Relaxed crystal structures

Ca2AlO4 (I4/mmm), relaxed in r2SCAN:
{"group": "I4/mmm", "cell": {"a": 3.698, "c": 11.718}, "sites": [["Ca", "4e", 0, 0, 0.3575], ["Al", "2a", 0, 0, 0], ["O", "4c", 0, 0.5, 0], ["O", "4e", 0, 0, 0.1629]]}

Sr2RuO4 (I4/mmm), relaxed in revTPSS:
{"group": "I4/mmm", "cell": {"a": 3.869, "c": 12.759}, "sites": [["Sr", "4e", 0, 0, 0.3535], ["Ru", "2a", 0, 0, 0], ["O", "4c", 0, 0.5, 0], ["O", "4e", 0, 0, 0.1625]]}
